Relaxed point defects in HfSn3O8 (Pmn21)

Each is one defect in a periodic cell, named by the atoms that it adds and removes. Nearby atoms may have rearranged, and its site needn't be the most stable one. Unless it was free, the lattice is the bulk crystal's, which may come from another functional.

One interstitial Sn atom (Hf12O96Sn37, charge +4), loosely relaxed in r2SCAN:
145
Lattice="0 0 9.5651 9.614 0 0 0 19.1208 0" pbc="T T T"
Sn 0.02 10.684 0.016
Sn 6.393 10.684 0.015
Hf 0.073 1.217 0.223
Hf 6.337 1.219 0.222
Sn 0.044 15.431 0.158
Sn 6.37 15.429 0.159
O 8.011 0.246 0.919
O 1.671 0.256 0.918
O 4.739 0.255 0.916
O 1.596 5.048 0.877
O 4.816 5.048 0.879
O 8.013 5.045 0.858
O 1.629 9.785 0.891
O 4.784 9.785 0.891
O 8.013 9.791 0.927
O 1.659 14.491 0.882
O 4.753 14.49 0.881
O 8.014 14.467 0.925
O 3.204 2.703 1.435
O 3.204 16.954 1.419
O 0.004 7.425 1.475
O 3.204 7.402 1.474
O 6.406 7.425 1.477
O 0.023 12.136 1.467
O 3.204 12.13 1.47
O 6.386 12.136 1.467
O 0.012 16.907 1.544
O 6.397 16.906 1.545
O 6.41 2.693 1.553
O 9.613 2.692 1.555
Sn 1.633 3.685 2.389
Sn 4.775 3.684 2.391
Sn 8.012 3.747 2.409
Sn 4.791 8.35 2.39
Sn 1.616 8.35 2.39
Sn 8.013 8.351 2.392
Sn 8.012 12.995 2.356
Sn 1.629 13.052 2.381
Sn 4.778 13.052 2.381
Hf 1.64 17.896 2.37
Hf 4.769 17.896 2.368
Hf 8.011 17.897 2.386
O 6.413 14.031 3.207
O 9.609 14.031 3.209
O 0.022 18.905 3.183
O 6.386 18.903 3.185
O 0.026 4.589 3.314
O 3.205 4.608 3.299
O 6.384 4.589 3.314
O 0.005 9.288 3.297
O 3.204 9.302 3.303
O 6.405 9.286 3.297
O 3.204 14.052 3.291
O 3.205 18.814 3.329
O 1.685 2.201 3.842
O 4.724 2.2 3.842
O 8.011 2.256 3.802
O 8.01 16.431 3.848
O 1.651 16.457 3.84
O 4.755 16.457 3.838
O 1.623 6.928 3.897
O 4.79 6.928 3.898
O 8.014 6.918 3.862
O 1.602 11.675 3.887
O 4.811 11.675 3.888
O 8.012 11.68 3.903
Hf 0.045 1.289 4.548
Hf 6.364 1.288 4.549
Sn 0.065 15.464 4.592
Sn 6.338 15.464 4.589
Hf 3.204 1.145 4.822
Sn 0.017 6.023 4.78
Sn 3.206 5.973 4.824
Sn 6.397 6.024 4.78
Sn 0.012 10.702 4.77
Sn 3.206 10.724 4.792
Sn 6.4 10.7 4.77
Sn 3.204 15.474 4.807
O 8.012 0.228 5.358
O 1.518 0.247 5.64
O 4.889 0.249 5.641
O 8.013 5.038 5.649
O 1.581 14.531 5.639
O 4.826 14.528 5.636
O 1.58 4.956 5.683
O 4.832 4.957 5.684
O 1.603 9.801 5.703
O 4.808 9.8 5.703
O 8.014 9.831 5.722
O 8.01 14.568 5.672
O 0.012 16.823 6.208
O 6.394 16.821 6.208
O 3.206 2.557 6.335
O 0 7.425 6.261
O 3.205 7.395 6.286
O 6.412 7.426 6.262
O 0.015 12.179 6.253
O 3.204 12.187 6.261
O 6.395 12.177 6.254
O 3.206 16.979 6.253
O 6.571 2.428 6.365
O 9.454 2.426 6.366
Sn 1.603 13.134 7.144
Sn 4.807 13.132 7.142
Sn 8.01 16.048 7.063
Hf 8.016 0.676 7.235
Sn 1.597 3.566 7.193
Sn 4.817 3.566 7.193
Sn 8.014 3.759 7.191
Sn 1.605 8.365 7.168
Sn 4.805 8.364 7.168
Sn 8.014 8.364 7.168
Sn 8.012 12.928 7.176
Hf 1.575 17.925 7.158
Hf 4.837 17.925 7.159
O 3.206 14.139 8.004
O 6.547 14.267 7.955
O 9.478 14.265 7.956
O 3.205 18.864 8.032
O 0.022 4.543 8.078
O 3.207 4.503 8.091
O 6.391 4.543 8.08
O 0 9.296 8.084
O 3.206 9.328 8.054
O 6.413 9.295 8.083
O 6.419 18.999 8.069
O 9.609 18.996 8.072
O 1.608 6.924 8.63
O 4.805 6.924 8.63
O 8.013 6.895 8.612
O 8.012 2.127 8.676
O 1.547 2.157 8.681
O 4.863 2.156 8.68
O 1.574 11.745 8.656
O 4.839 11.745 8.655
O 8.013 11.666 8.713
O 1.54 16.477 8.667
O 4.872 16.479 8.669
O 8.013 16.527 8.931
Hf 3.205 1.274 9.5
Sn 3.207 5.989 9.535
Sn 3.207 10.746 9.522
Sn 3.207 15.528 9.511
Sn 0.013 6.024 9.553
Sn 6.399 6.025 9.554

One interstitial Sn atom (Hf12O96Sn37, charge +2), loosely relaxed in r2SCAN:
145
Lattice="0 0 9.5651 9.614 0 0 0 19.1208 0" pbc="T T T"
Hf 6.41 1.127 0.025
Sn 0.026 5.912 0.008
Sn 3.183 5.912 0.008
Sn 6.409 5.881 0.022
Sn 0.026 10.834 0.001
Sn 3.181 10.832 0.002
Sn 0.019 15.552 0.003
Sn 3.193 15.552 0.002
O 4.797 9.838 0.818
O 8.019 9.838 0.816
O 1.603 0.262 0.927
O 4.788 0.274 0.948
O 8.033 0.273 0.948
O 1.603 5.003 0.934
O 4.797 4.991 0.923
O 8.022 4.993 0.923
O 1.602 9.86 0.95
O 1.605 14.608 0.931
O 4.82 14.634 0.903
O 8.002 14.635 0.903
O 6.409 2.626 1.446
O 6.41 17.018 1.439
O 0.04 2.65 1.476
O 3.165 2.649 1.475
O 0.056 7.369 1.475
O 3.15 7.367 1.475
O 6.41 7.387 1.45
O 0.004 12.249 1.468
O 3.2 12.247 1.468
O 6.409 12.224 1.515
O 0.001 16.991 1.459
O 3.207 16.991 1.458
Sn 4.754 8.352 2.172
Sn 8.063 8.353 2.171
Sn 4.783 13.228 2.345
Sn 8.034 13.229 2.346
Sn 4.78 3.523 2.352
Sn 8.037 3.524 2.352
Sn 1.603 3.621 2.446
Sn 1.602 8.401 2.411
Sn 1.602 13.17 2.41
Hf 1.605 17.912 2.396
Hf 4.802 17.915 2.4
Hf 8.02 17.914 2.401
O 6.407 9.457 3.118
O 6.408 4.467 3.226
O 3.244 4.602 3.301
O 9.575 4.602 3.301
O 3.266 9.269 3.303
O 9.55 9.268 3.302
O 0.007 14.114 3.305
O 3.198 14.114 3.305
O 0.002 18.835 3.332
O 3.205 18.835 3.332
O 6.411 18.841 3.325
O 6.408 13.989 3.402
O 4.8 2.136 3.842
O 8.02 2.137 3.842
O 1.604 11.666 3.845
O 4.709 11.763 3.814
O 8.113 11.764 3.815
O 4.82 16.433 3.84
O 8.001 16.432 3.841
O 1.603 2.172 3.879
O 1.604 6.977 3.914
O 1.604 16.463 3.862
O 5 7.031 3.984
O 7.824 7.034 3.983
Sn 6.411 11.273 4.691
Hf 0.004 1.191 4.783
Hf 3.202 1.191 4.783
Hf 6.41 1.191 4.762
Sn 0.008 6.012 4.807
Sn 3.199 6.012 4.806
Sn 6.409 8.396 4.792
Sn 0.009 10.731 4.771
Sn 3.2 10.73 4.772
Sn 0.004 15.533 4.785
Sn 3.204 15.534 4.785
Sn 6.409 15.53 4.802
Sn 6.41 5.518 4.873
O 4.99 9.728 5.608
O 7.826 9.729 5.608
O 1.603 0.276 5.7
O 4.818 0.305 5.721
O 8.002 0.304 5.72
O 4.718 4.974 5.741
O 8.101 4.975 5.741
O 1.603 5.071 5.725
O 1.603 9.769 5.671
O 1.604 14.561 5.678
O 4.8 14.592 5.71
O 8.02 14.593 5.71
O 6.409 2.734 6.187
O 0.001 16.992 6.22
O 3.206 16.992 6.22
O 6.41 16.992 6.225
O 0.007 2.636 6.264
O 3.197 2.636 6.264
O 3.267 7.467 6.277
O 9.554 7.466 6.278
O 3.245 12.157 6.272
O 9.576 12.157 6.272
O 6.413 7.29 6.442
O 6.41 12.3 6.355
Sn 1.603 13.13 7.13
Sn 4.789 3.523 7.224
Sn 8.028 3.523 7.224
Sn 1.601 3.583 7.168
Sn 1.603 8.34 7.168
Sn 4.778 13.232 7.229
Sn 8.04 13.233 7.229
Hf 1.604 17.924 7.161
Hf 4.804 17.925 7.156
Hf 8.018 17.924 7.156
Sn 4.753 8.395 7.403
Sn 8.066 8.395 7.404
O 3.205 4.51 8.1
O 6.409 4.541 8.054
O 9.613 4.51 8.099
O 0.058 9.37 8.106
O 3.147 9.369 8.106
O 6.408 9.35 8.132
O 0.042 14.106 8.094
O 3.164 14.106 8.095
O 6.41 14.129 8.126
O 0.002 18.844 8.092
O 3.206 18.845 8.092
O 6.411 18.813 8.109
O 1.603 2.128 8.628
O 4.824 2.101 8.649
O 7.996 2.101 8.65
O 1.605 6.886 8.633
O 1.604 11.737 8.633
O 4.796 11.751 8.646
O 8.025 11.751 8.646
O 1.606 16.484 8.637
O 4.79 16.469 8.618
O 8.034 16.468 8.619
O 4.801 6.916 8.764
O 8.023 6.914 8.763
Sn 6.411 15.598 9.548
Hf 0.016 1.179 9.564
Hf 3.19 1.18 9.564
Sn 6.409 10.869 9.552

One interstitial Sn atom (Hf12O96Sn37, charge +3, atomic moments summing to 0.9 μB), relaxed in r2SCAN:
145
Lattice="0 0 9.5651 9.614 0 0 0 19.1208 0" pbc="T T T"
Hf 6.411 1.126 0.025
Sn 0.025 5.915 0.007
Sn 3.183 5.916 0.007
Sn 6.409 5.883 0.022
Sn 0.026 10.831 0.002
Sn 3.182 10.83 0.002
Sn 0.02 15.549 0.002
Sn 3.193 15.549 0.002
O 4.801 9.828 0.813
O 8.018 9.829 0.812
O 1.603 0.268 0.931
O 1.603 5.02 0.937
O 4.797 5.008 0.926
O 8.023 5.009 0.926
O 1.603 9.85 0.944
O 1.605 14.597 0.929
O 4.82 14.623 0.901
O 8.002 14.624 0.901
O 4.788 0.28 0.953
O 8.033 0.28 0.953
O 6.41 2.641 1.439
O 6.411 17.016 1.439
O 0.041 2.665 1.47
O 3.164 2.665 1.469
O 0.053 7.373 1.48
O 3.153 7.372 1.48
O 6.41 7.395 1.456
O 0.002 12.233 1.477
O 3.202 12.231 1.477
O 6.409 12.209 1.522
O 0.001 16.987 1.458
O 3.207 16.987 1.458
Sn 4.755 8.353 2.172
Sn 8.062 8.353 2.171
Sn 4.78 3.526 2.348
Sn 8.038 3.526 2.348
Sn 4.784 13.224 2.346
Sn 8.033 13.225 2.346
Sn 1.603 3.627 2.444
Sn 1.602 8.402 2.41
Sn 1.602 13.168 2.409
Hf 1.605 17.91 2.397
Hf 4.801 17.913 2.401
Hf 8.021 17.912 2.401
O 6.408 9.453 3.121
O 6.409 4.481 3.216
O 3.246 4.618 3.301
O 9.574 4.618 3.301
O 3.27 9.268 3.302
O 9.547 9.267 3.301
O 0.005 14.096 3.31
O 3.199 14.095 3.311
O 0.002 18.833 3.336
O 3.205 18.833 3.336
O 6.411 18.839 3.329
O 6.409 13.968 3.41
O 4.801 2.146 3.841
O 8.02 2.146 3.841
O 1.604 11.654 3.841
O 4.715 11.746 3.817
O 8.107 11.746 3.817
O 4.82 16.42 3.837
O 8.001 16.42 3.837
O 1.603 2.182 3.878
O 1.603 6.99 3.921
O 1.604 16.45 3.859
O 5.004 7.039 3.984
O 7.818 7.04 3.984
Sn 6.411 11.277 4.7
Hf 0.005 1.193 4.782
Hf 3.202 1.193 4.782
Hf 6.41 1.192 4.761
Sn 0.01 6.014 4.808
Sn 3.197 6.014 4.808
Sn 6.409 8.392 4.789
Sn 0.01 10.731 4.768
Sn 3.198 10.731 4.77
Sn 0.004 15.528 4.786
Sn 3.205 15.528 4.786
Sn 6.41 15.525 4.804
Sn 6.409 5.507 4.869
O 4.998 9.725 5.602
O 7.82 9.726 5.601
O 1.603 0.284 5.705
O 4.819 0.314 5.726
O 8.002 0.313 5.726
O 4.72 4.998 5.745
O 8.099 4.999 5.745
O 1.603 5.089 5.732
O 1.603 9.762 5.663
O 1.604 14.548 5.676
O 4.801 14.578 5.708
O 8.019 14.579 5.708
O 6.409 2.762 6.175
O 0.001 16.989 6.219
O 3.207 16.989 6.219
O 6.41 16.989 6.224
O 0.005 2.654 6.257
O 3.198 2.654 6.257
O 3.271 7.476 6.275
O 9.549 7.476 6.275
O 3.246 12.141 6.273
O 9.573 12.141 6.273
O 6.411 7.3 6.442
O 6.41 12.284 6.367
Sn 1.603 13.124 7.131
Sn 4.788 3.527 7.225
Sn 8.029 3.527 7.225
Sn 1.601 3.584 7.17
Sn 1.602 8.343 7.167
Sn 4.778 13.231 7.233
Sn 8.04 13.231 7.233
Hf 1.604 17.922 7.16
Hf 4.803 17.924 7.156
Hf 8.018 17.923 7.156
Sn 4.755 8.397 7.403
Sn 8.064 8.397 7.403
O 6.409 4.554 8.049
O 3.205 4.525 8.095
O 9.613 4.525 8.094
O 0.054 9.372 8.097
O 3.15 9.371 8.098
O 6.409 9.351 8.122
O 0.044 14.09 8.097
O 3.162 14.09 8.098
O 6.41 14.115 8.131
O 0.002 18.842 8.095
O 3.206 18.843 8.095
O 6.411 18.81 8.113
O 1.603 2.134 8.627
O 4.825 2.106 8.649
O 7.996 2.106 8.649
O 1.604 6.9 8.636
O 1.604 11.724 8.633
O 4.795 11.74 8.646
O 8.025 11.74 8.647
O 1.606 16.474 8.633
O 4.79 16.458 8.614
O 8.034 16.457 8.615
O 4.802 6.928 8.767
O 8.02 6.927 8.767
Sn 6.411 15.595 9.549
Hf 0.017 1.179 9.563
Hf 3.19 1.179 9.563
Sn 6.409 10.869 9.552

O in place of one Hf atom (Hf11O97Sn36, charge -2), loosely relaxed in r2SCAN:
144
Lattice="0 0 9.5651 9.614 0 0 0 19.1208 0" pbc="T T T"
Sn 0.006 5.992 0.003
Sn 3.205 10.749 0.001
Sn 6.408 10.745 0.002
Sn 9.611 10.75 0
Sn 3.205 15.492 0.019
Sn 6.406 15.505 0.01
Sn 9.611 15.511 0.012
Hf 3.222 1.093 0.082
O 1.625 5.109 0.942
O 4.814 5.09 0.92
O 8.008 5.073 0.912
O 1.6 9.806 0.911
O 4.806 9.806 0.916
O 8.012 9.803 0.913
O 1.596 14.526 0.915
O 4.809 14.512 0.903
O 8.011 14.529 0.911
O 4.811 0.265 0.984
O 1.835 0.2 1.069
O 7.839 0.251 1.059
O 0.136 2.805 1.271
O 6.412 2.715 1.444
O 3.253 2.717 1.458
O 0 7.441 1.473
O 6.41 7.444 1.461
O 3.208 7.454 1.47
O 3.202 12.163 1.489
O 6.41 12.16 1.49
O 9.612 12.161 1.49
O 0.002 16.935 1.469
O 3.228 16.887 1.5
O 6.393 16.906 1.487
Sn 8.005 3.585 2.34
Hf 8.017 17.959 2.343
Sn 1.687 3.616 2.396
Sn 4.836 3.609 2.382
Sn 1.602 8.377 2.385
Sn 4.812 8.368 2.391
Sn 8.009 8.366 2.387
Sn 1.6 13.123 2.402
Sn 4.807 13.121 2.402
Sn 8.01 13.126 2.4
Hf 1.598 17.922 2.369
Hf 4.811 17.891 2.399
O 0.012 4.503 3.246
O 3.244 4.584 3.314
O 6.429 4.557 3.306
O 3.205 9.297 3.317
O 6.412 9.303 3.309
O 9.612 9.296 3.312
O 3.205 14.02 3.332
O 6.407 14.022 3.332
O 9.613 14.022 3.33
O 0.007 18.793 3.379
O 3.23 18.753 3.428
O 6.385 18.769 3.405
O 1.609 2.143 3.82
O 4.78 2.138 3.821
O 8.047 2.127 3.771
O 1.6 6.923 3.841
O 8.002 6.917 3.85
O 8.005 16.389 3.841
O 4.818 6.941 3.871
O 1.6 11.659 3.863
O 4.806 11.659 3.863
O 8.011 11.663 3.865
O 1.608 16.378 3.851
O 4.806 16.381 3.851
Sn 9.607 5.985 4.74
Hf 0.006 1.177 4.784
Hf 3.206 1.169 4.781
Hf 6.405 1.205 4.753
Sn 3.213 6.008 4.783
Sn 6.397 5.96 4.8
Sn 3.204 10.746 4.787
Sn 6.409 10.746 4.786
Sn 9.611 10.745 4.786
Sn 3.2 15.505 4.799
Sn 6.416 15.514 4.793
Sn 9.607 15.513 4.782
O 1.602 0.292 5.715
O 4.821 0.325 5.745
O 7.994 0.333 5.722
O 1.592 5.076 5.661
O 4.776 5.06 5.71
O 8.03 5.063 5.672
O 1.6 9.803 5.695
O 4.807 9.802 5.695
O 8.009 9.797 5.694
O 1.596 14.528 5.707
O 4.808 14.533 5.707
O 8.01 14.526 5.703
O 6.358 2.78 6.101
O 0.013 2.708 6.226
O 0.001 7.437 6.233
O 3.198 7.452 6.249
O 9.602 16.946 6.22
O 3.209 16.956 6.233
O 6.4 16.963 6.228
O 3.14 2.662 6.29
O 6.407 7.434 6.252
O 3.203 12.161 6.273
O 6.408 12.16 6.275
O 9.611 12.158 6.277
Sn 7.979 3.611 7.144
Sn 4.794 3.565 7.206
Sn 1.567 3.668 7.159
Sn 1.595 8.374 7.172
Sn 4.806 8.378 7.172
Sn 8.014 8.361 7.167
Sn 1.598 13.125 7.181
Sn 4.806 13.123 7.18
Sn 8.011 13.127 7.181
Hf 1.552 17.938 7.22
Hf 4.807 17.891 7.152
Hf 8.05 17.969 7.226
O 6.372 4.664 8.005
O 0.006 18.773 8.038
O 3.184 4.597 8.068
O 9.589 4.617 8.055
O 3.2 9.312 8.085
O 6.413 9.308 8.084
O 9.61 9.309 8.084
O 3.204 14.028 8.113
O 6.407 14.036 8.109
O 9.612 14.035 8.113
O 3.203 18.85 8.089
O 6.378 18.774 8.123
O 7.695 2.221 8.46
O 4.759 2.149 8.639
O 1.601 11.669 8.648
O 4.808 11.665 8.646
O 8.009 11.67 8.649
O 1.611 16.402 8.639
O 4.797 16.41 8.633
O 8.005 16.407 8.633
O 1.6 6.952 8.651
O 4.798 6.974 8.662
O 8.019 6.959 8.664
O 1.577 2.382 8.887
Hf 6.518 1.178 9.537
O 0.312 2.076 9.498
Sn 6.406 5.998 9.54
Sn 3.211 6.005 9.561

O in place of one Hf atom (Hf11O97Sn36, charge -1, atomic moments summing to 0.9 μB), loosely relaxed in r2SCAN:
144
Lattice="0 0 9.5651 9.614 0 0 0 19.1208 0" pbc="T T T"
O 0.271 1.97 0.007
Sn 0.001 6.003 0.004
Sn 3.204 6.002 -0.001
Sn 3.205 10.756 0
Sn 6.407 10.752 0.001
Sn 0.001 15.507 0.006
Sn 3.208 15.493 0.012
Sn 6.41 15.501 0.006
Hf 3.243 1.086 0.084
O 1.609 5.086 0.936
O 4.809 5.079 0.916
O 8.01 5.055 0.909
O 1.599 9.811 0.91
O 4.805 9.808 0.914
O 8.012 9.809 0.91
O 1.6 14.539 0.919
O 4.811 14.528 0.908
O 8.014 14.541 0.916
O 4.826 0.269 0.976
O 1.828 0.221 1.064
O 7.853 0.261 1.055
O 0.111 2.744 1.253
O 3.238 2.719 1.444
O 6.409 2.711 1.448
O 3.204 7.447 1.471
O 6.407 7.439 1.461
O 9.611 7.44 1.474
O -0.001 12.171 1.486
O 3.204 12.172 1.484
O 6.41 12.17 1.485
O 0.003 16.946 1.459
O 3.23 16.907 1.485
O 6.401 16.92 1.475
Sn 1.69 3.628 2.405
Sn 4.823 3.607 2.379
Sn 7.966 3.614 2.376
Sn 1.601 8.387 2.381
Sn 4.808 8.375 2.387
Sn 8.007 8.378 2.382
Sn 1.602 13.127 2.401
Sn 4.808 13.125 2.402
Sn 8.011 13.128 2.399
Hf 1.603 17.917 2.363
Hf 4.817 17.872 2.405
Hf 8.023 17.935 2.352
O 0.005 4.496 3.228
O 3.243 4.584 3.316
O 6.401 4.566 3.319
O 3.204 9.294 3.317
O 6.41 9.299 3.31
O 9.61 9.292 3.316
O 0 14.028 3.328
O 3.207 14.028 3.332
O 6.409 14.029 3.331
O 0.007 18.802 3.362
O 3.235 18.765 3.41
O 6.392 18.78 3.39
O 1.604 2.148 3.809
O 8.038 2.141 3.781
O 4.786 2.152 3.834
O 1.6 6.918 3.83
O 7.996 6.913 3.838
O 1.613 16.391 3.847
O 4.811 16.386 3.849
O 8.008 16.399 3.841
O 4.813 6.944 3.872
O 1.601 11.659 3.859
O 4.806 11.659 3.86
O 8.01 11.661 3.86
Sn 9.604 6.006 4.73
Hf 0.004 1.169 4.777
Hf 3.206 1.161 4.774
Hf 6.404 1.19 4.755
Sn 3.213 6.016 4.781
Sn 6.39 5.981 4.803
Sn 3.204 10.749 4.786
Sn 6.408 10.748 4.784
Sn 9.611 10.749 4.784
Sn 0 15.51 4.78
Sn 3.202 15.506 4.8
Sn 6.419 15.51 4.797
O 1.586 5.075 5.641
O 1.601 0.294 5.703
O 4.817 0.324 5.737
O 7.999 0.327 5.711
O 4.775 5.049 5.719
O 8.028 5.06 5.654
O 1.599 9.803 5.694
O 4.806 9.801 5.696
O 8.009 9.799 5.694
O 1.6 14.538 5.708
O 4.809 14.542 5.708
O 8.015 14.538 5.705
O 0.008 2.704 6.229
O 6.381 2.731 6.175
O 9.611 7.433 6.237
O 3.216 16.969 6.228
O 6.4 16.972 6.224
O 9.611 16.951 6.212
O 3.129 2.645 6.31
O 3.195 7.444 6.254
O 6.407 7.432 6.26
O 3.204 12.167 6.268
O 6.41 12.166 6.269
O 9.613 12.165 6.271
Sn 7.989 3.637 7.132
Sn 1.56 3.683 7.129
Sn 4.784 3.564 7.21
Sn 1.594 8.379 7.173
Sn 4.802 8.381 7.177
Sn 8.013 8.371 7.171
Sn 1.6 13.127 7.177
Sn 4.807 13.123 7.176
Sn 8.012 13.128 7.177
Hf 1.556 17.937 7.217
Hf 4.811 17.89 7.153
Hf 8.059 17.953 7.217
O 6.382 4.625 8.03
O 0.007 18.781 8.029
O 3.16 4.553 8.097
O 9.595 4.604 8.063
O 3.198 9.306 8.093
O 6.41 9.3 8.093
O 9.61 9.302 8.093
O 0 14.038 8.11
O 3.207 14.033 8.109
O 6.408 14.038 8.105
O 6.396 18.811 8.107
O 3.206 18.866 8.085
O 7.84 2.25 8.539
O 4.794 2.148 8.65
O 1.599 6.938 8.646
O 4.792 6.946 8.645
O 1.601 11.67 8.643
O 4.807 11.665 8.64
O 8.008 11.67 8.642
O 1.614 16.409 8.636
O 4.803 16.424 8.634
O 8.008 16.412 8.631
O 8.013 6.943 8.656
O 1.469 2.335 8.911
Sn 6.401 5.997 9.545
Hf 6.522 1.163 9.556
Sn 9.611 10.759 9.564

O in place of one Sn atom (Hf12O97Sn35, charge +2), loosely relaxed in r2SCAN:
144
Lattice="0 0 9.5651 9.614 0 0 0 19.1208 0" pbc="T T T"
Hf 0.003 1.193 0.002
Sn 3.2 10.771 0.011
Sn 6.403 10.771 0.008
Sn 9.607 10.772 0.008
Sn 9.61 15.497 0.001
O 1.578 4.968 0.84
O 1.605 0.298 0.926
O 4.808 0.304 0.933
O 8.011 0.298 0.924
O 8.017 4.955 0.884
O 4.815 5.074 0.89
O 1.596 9.838 0.926
O 4.801 9.826 0.928
O 8.005 9.842 0.929
O 1.599 14.582 0.935
O 4.803 14.581 0.935
O 8.007 14.581 0.934
O 3.201 16.982 1.428
O 6.41 16.982 1.428
O 9.612 16.988 1.43
O 0.002 2.658 1.479
O 3.186 2.7 1.46
O 6.413 2.685 1.47
O 3.199 7.418 1.484
O 6.413 7.434 1.481
O 9.603 7.426 1.525
O 3.198 12.21 1.479
O 6.403 12.21 1.477
O 9.609 12.215 1.475
Sn 1.579 3.572 2.44
Sn 4.802 3.636 2.379
Sn 8.022 3.598 2.426
Sn 1.579 8.365 2.37
Sn 4.804 8.375 2.388
Sn 8.026 8.369 2.381
Sn 1.596 13.137 2.403
Sn 4.801 13.135 2.404
Sn 8.007 13.135 2.403
Hf 1.601 17.892 2.369
Hf 4.807 17.889 2.366
Hf 8.009 17.894 2.369
O 3.176 4.575 3.296
O 6.413 4.556 3.327
O 3.188 9.29 3.307
O 6.415 9.293 3.313
O 9.612 9.327 3.341
O 3.2 14.067 3.322
O 6.405 14.066 3.322
O 9.609 14.068 3.323
O -0.001 18.843 3.331
O 3.199 18.822 3.302
O 6.412 18.827 3.3
O 0.004 4.531 3.358
O 4.799 2.136 3.805
O 1.599 16.445 3.843
O 4.805 16.447 3.844
O 8.009 16.447 3.843
O 1.595 2.141 3.884
O 8.024 2.15 3.872
O 1.597 6.921 3.875
O 4.804 6.926 3.858
O 8.009 6.916 3.878
O 1.596 11.686 3.867
O 4.801 11.672 3.854
O 8.007 11.685 3.867
Hf 3.22 1.16 4.746
Hf 6.395 1.175 4.735
Hf 9.611 1.159 4.778
Sn 3.204 6.013 4.788
Sn 6.404 6.009 4.793
Sn 9.612 6.006 4.795
Sn 3.197 10.746 4.774
Sn 6.405 10.747 4.779
Sn 9.608 10.759 4.802
Sn 3.202 15.512 4.789
Sn 6.405 15.512 4.789
Sn 9.61 15.512 4.789
O 1.602 0.312 5.74
O 4.811 0.268 5.692
O 8.005 0.313 5.734
O 4.802 5.065 5.705
O 1.601 9.827 5.721
O 4.799 9.823 5.699
O 8.002 9.826 5.721
O 1.598 14.587 5.715
O 4.803 14.585 5.713
O 8.008 14.587 5.715
O 1.595 5.067 5.76
O 8.023 5.069 5.764
O 3.275 2.654 6.201
O 6.355 2.658 6.202
O 3.205 7.464 6.243
O 6.4 7.469 6.236
O 3.198 12.2 6.243
O 6.404 12.201 6.244
O 3.201 16.995 6.222
O 6.41 16.992 6.224
O 9.612 16.999 6.219
O 0.004 2.774 6.33
O 9.613 7.455 6.251
O 9.608 12.207 6.255
Sn 1.719 3.533 7.104
Sn 7.911 3.542 7.11
Sn 4.815 3.623 7.18
Sn 1.592 8.385 7.194
Sn 4.804 8.395 7.182
Sn 8.012 8.386 7.198
Sn 1.599 13.132 7.171
Sn 4.801 13.125 7.165
Sn 8.005 13.133 7.173
Hf 1.603 17.904 7.178
Hf 4.807 17.91 7.172
Hf 8.008 17.905 7.177
O 3.205 4.536 8.09
O 6.425 4.533 8.093
O 3.206 9.325 8.104
O 6.396 9.341 8.092
O 9.613 9.341 8.092
O 3.203 14.061 8.091
O 6.401 14.06 8.092
O 9.61 14.064 8.093
O 3.205 18.846 8.108
O 6.408 18.847 8.109
O 9.612 18.843 8.108
O 0.087 4.621 8.477
O 1.599 2.174 8.611
O 4.809 2.157 8.623
O 8.025 2.184 8.617
O 1.681 6.942 8.608
O 4.831 6.925 8.623
O 7.968 6.921 8.57
O 1.599 11.695 8.648
O 4.799 11.693 8.649
O 8.006 11.697 8.649
O 1.599 16.438 8.631
O 4.805 16.44 8.629
O 8.009 16.438 8.63
O 0.149 5.386 9.464
Sn 3.211 6.038 9.526
Sn 6.472 6.025 9.55
Hf 3.211 1.208 9.56
Hf 6.405 1.209 9.563
Sn 3.203 15.496 9.562
Sn 6.405 15.496 9.562
